Relaxed structures: Fm-3m Na2S(110) on R-3m CdCN2(11-20)

3 cells of Na2S(110) on 3 of CdCN2(11-20), with [001] along [2-201]; the film is strained by +4.2% and −3.7% in the plane and +0.1% along its normal. The learned potential PET-MAD placed the film on the substrate, for up to three pairs of terminations. DFT then relaxed up to 6 Å on each side of the interface, with the rest of the substrate held and the rest of the film rigid, and the same atoms of each slab alone.

The interface (33 C, 33 Cd, 66 N, 48 Na and 24 S atoms), relaxed in r2SCAN+rVV10:
204
Lattice="2.9054 5.6427 0 -12.9123 5.6427 0 0 0 50.4" pbc="T T F"
N -4.831 2.125 7.385
N 0.442 2.125 7.385
C -3.815 2.818 7.373
N -2.801 3.514 7.383
N -7.198 7.767 7.385
C -11.455 8.461 7.373
C -6.182 8.461 7.373
N -10.441 9.156 7.383
N -5.169 9.156 7.383
Cd -12.905 5.641 7.584
Cd -7.633 5.641 7.584
Cd -2.36 5.641 7.584
Cd -6.453 2.823 9.003
Cd -1.18 2.823 9.003
Cd -8.82 8.466 9.003
N -11.352 5.076 9.205
N -6.079 5.076 9.205
N -0.807 5.076 9.205
C -10.268 5.644 9.188
C -4.996 5.644 9.188
C 0.277 5.644 9.188
N -9.187 6.213 9.199
N -3.914 6.213 9.199
N 1.359 6.213 9.199
N -4.946 2.33 10.875
N 0.326 2.33 10.875
C -3.82 2.821 10.88
C 1.453 2.821 10.88
N -2.695 3.315 10.875
Cd -12.91 5.643 10.932
Cd -7.637 5.643 10.932
Cd -2.365 5.643 10.932
N -7.314 7.972 10.875
C -6.187 8.464 10.88
N -10.335 8.958 10.875
N -5.062 8.958 10.875
Cd -6.456 2.821 12.646
Cd -1.184 2.821 12.646
N -11.41 5.167 12.646
N -6.138 5.167 12.646
N -0.865 5.167 12.646
C -10.276 5.643 12.646
C -5.003 5.643 12.646
C 0.269 5.643 12.646
N -9.142 6.119 12.646
N -3.869 6.118 12.646
N 1.403 6.119 12.646
Cd -8.823 8.464 12.646
Cd 0 0 14.413
N -4.954 2.346 14.413
N 0.319 2.346 14.413
C -3.82 2.821 14.413
C 1.453 2.821 14.413
N -2.686 3.297 14.413
Cd -7.64 5.643 14.413
Cd -2.367 5.643 14.413
N -7.321 7.988 14.413
C -6.187 8.464 14.413
N -10.325 8.94 14.413
N -5.053 8.94 14.413
Cd -6.456 2.821 16.179
Cd -1.184 2.821 16.179
N -11.41 5.167 16.179
N -6.138 5.167 16.179
N -0.865 5.167 16.179
C -10.276 5.643 16.179
C -5.003 5.643 16.179
C 0.269 5.643 16.179
N -9.142 6.119 16.179
N -3.869 6.118 16.179
N 1.403 6.119 16.179
Cd -8.823 8.464 16.179
Cd 0 0 17.946
N -4.954 2.346 17.946
N 0.319 2.346 17.946
C -3.82 2.821 17.946
C 1.453 2.821 17.946
N -2.686 3.297 17.946
Cd -7.64 5.643 17.946
Cd -2.367 5.643 17.946
N -7.321 7.988 17.946
C -6.187 8.464 17.946
N -10.325 8.94 17.946
N -5.053 8.94 17.946
Cd -6.456 2.821 19.712
Cd -1.184 2.821 19.712
N -11.41 5.167 19.712
N -6.138 5.167 19.712
N -0.865 5.167 19.712
C -10.276 5.643 19.712
C -5.003 5.643 19.712
C 0.269 5.643 19.712
N -9.142 6.119 19.712
N -3.869 6.118 19.712
N 1.403 6.119 19.712
Cd -8.823 8.464 19.712
N -7.266 7.977 21.34
N -10.387 8.957 21.329
C 1.403 2.831 21.428
Cd -12.899 5.65 21.449
C -6.141 8.454 21.442
N -4.968 2.346 21.546
N 0.274 2.354 21.514
C -3.832 2.821 21.526
N -2.698 3.297 21.52
Cd -7.65 5.629 21.459
Cd -2.374 5.647 21.482
N -5.007 8.921 21.532
Cd -8.837 8.458 23.019
N -11.442 5.25 23.212
N -6.081 5.41 23.183
C 0.217 5.469 23.239
C -10.28 5.653 23.218
N 1.353 5.914 23.194
N -9.118 6.055 23.217
Cd -1.221 2.608 23.343
N -0.925 5.013 23.282
C -4.934 5.812 23.278
Cd -6.419 2.998 23.382
N -3.773 6.223 23.381
N -10.491 8.498 24.507
N -7.252 8.466 24.564
C -11.57 8.004 24.764
C -6.154 8.947 24.761
Cd -2.379 5.396 24.912
Cd -10.151 10.885 24.945
Cd -7.46 6.022 24.96
N 0.238 1.902 25.101
C -3.838 2.966 25.145
N -7.937 3.747 25.052
N -2.601 2.891 25.161
N -5.053 3.08 25.217
Na -3.931 8.011 26.732
Na -0.686 3.369 26.824
Na 0.447 6.612 26.937
Na -9.802 7.377 26.862
Na -7.795 9.596 26.935
Na -5.079 4.827 27.05
S 2.113 4.349 27.215
S -6.787 6.97 27.211
S -2.297 5.736 27.272
S -10.23 5.671 29.217
S -1.572 2.05 29.348
Na 1.263 2.579 29.314
Na -5.862 8.747 29.3
S -5.948 3.675 29.376
Na -3.085 4.275 29.435
Na -7.489 5.918 29.5
Na -1.5 7.118 29.452
Na -10.069 11.073 29.483
Na -0.858 3.32 31.658
Na -5.162 5.201 31.658
S -2.308 5.679 31.659
Na 0.545 6.156 31.659
Na -9.466 7.082 31.658
S -6.612 7.56 31.659
Na -3.759 8.037 31.659
S -10.916 9.441 31.659
Na -8.063 9.918 31.659
S -1.608 1.918 33.951
S -5.912 3.799 33.951
Na -3.059 4.275 33.951
S -10.217 5.679 33.951
Na -7.363 6.156 33.951
Na -1.557 7.082 33.95
Na -11.668 8.037 33.951
Na -5.862 8.963 33.95
Na -10.166 10.844 33.95
Na -0.858 3.32 36.242
Na -5.162 5.201 36.242
S -2.308 5.679 36.243
Na 0.545 6.156 36.243
Na -9.466 7.082 36.242
S -6.612 7.56 36.243
Na -3.759 8.037 36.243
S -10.916 9.441 36.243
Na -8.063 9.918 36.243
S -1.608 1.918 38.535
S -5.912 3.799 38.535
Na -3.059 4.275 38.535
S -10.217 5.679 38.535
Na -7.363 6.156 38.535
Na -1.557 7.082 38.534
Na -11.668 8.037 38.535
Na -5.862 8.963 38.534
Na -10.166 10.844 38.534
Na -0.869 3.317 40.804
Na -5.173 5.198 40.804
Na 0.556 6.159 40.804
Na -9.477 7.079 40.804
Na -3.748 8.04 40.804
Na -8.053 9.921 40.804
S -2.308 5.68 40.871
S -6.612 7.561 40.871
S -10.916 9.442 40.871
S -1.607 1.916 43.045
Na 1.15 2.292 43.042
S -5.911 3.797 43.045
Na -3.154 4.173 43.042
S -10.216 5.678 43.045
Na -7.458 6.054 43.042
Na -1.465 7.177 43.049
Na -5.769 9.058 43.049
Na -10.073 10.938 43.049

The strained slab of Fm-3m Na2S(110) alone (48 Na and 24 S atoms), relaxed in r2SCAN+rVV10:
72
Lattice="2.9054 5.6427 0 -12.9123 5.6427 0 0 0 30.24" pbc="T T F"
Na -0.767 3.415 7.167
Na -5.065 5.301 7.173
S -2.305 5.683 7.176
Na 0.45 6.054 7.175
Na -9.372 7.176 7.17
S -6.612 7.559 7.178
Na -3.855 7.943 7.172
S -10.917 9.44 7.174
Na -8.162 9.82 7.173
S -1.606 1.92 9.347
S -5.913 3.803 9.347
S -10.217 5.683 9.345
Na -3.052 4.279 9.414
Na -7.362 6.158 9.417
Na -1.564 7.085 9.414
Na -11.662 8.038 9.413
Na -5.868 8.964 9.413
Na -10.173 10.844 9.414
Na -0.857 3.322 11.682
Na -5.161 5.203 11.682
S -2.307 5.681 11.682
Na 0.546 6.157 11.683
Na -9.465 7.083 11.682
S -6.611 7.562 11.682
Na -3.758 8.038 11.683
S -10.915 9.443 11.682
Na -8.062 9.919 11.683
S -1.607 1.919 13.974
S -5.912 3.8 13.974
Na -3.058 4.276 13.975
S -10.216 5.681 13.974
Na -7.363 6.157 13.975
Na -1.557 7.083 13.974
Na -11.667 8.038 13.975
Na -5.861 8.964 13.974
Na -10.165 10.845 13.974
Na -0.857 3.322 16.266
Na -5.161 5.203 16.266
S -2.307 5.681 16.266
Na 0.546 6.157 16.267
Na -9.465 7.083 16.266
S -6.611 7.562 16.266
Na -3.758 8.038 16.267
S -10.915 9.443 16.266
Na -8.062 9.919 16.267
S -1.607 1.919 18.558
S -5.912 3.8 18.558
Na -3.058 4.276 18.559
S -10.216 5.681 18.558
Na -7.363 6.157 18.559
Na -1.557 7.083 18.558
Na -11.667 8.038 18.559
Na -5.861 8.964 18.558
Na -10.165 10.845 18.558
Na -0.868 3.318 20.828
Na -5.172 5.199 20.828
Na 0.557 6.161 20.827
Na -9.476 7.08 20.828
Na -3.748 8.042 20.827
Na -8.052 9.923 20.827
S -2.307 5.682 20.895
S -6.611 7.563 20.895
S -10.915 9.444 20.895
S -1.606 1.917 23.069
Na 1.151 2.294 23.066
S -5.911 3.798 23.069
Na -3.153 4.175 23.066
S -10.215 5.679 23.069
Na -7.457 6.055 23.066
Na -1.464 7.178 23.073
Na -5.768 9.059 23.073
Na -10.072 10.94 23.073
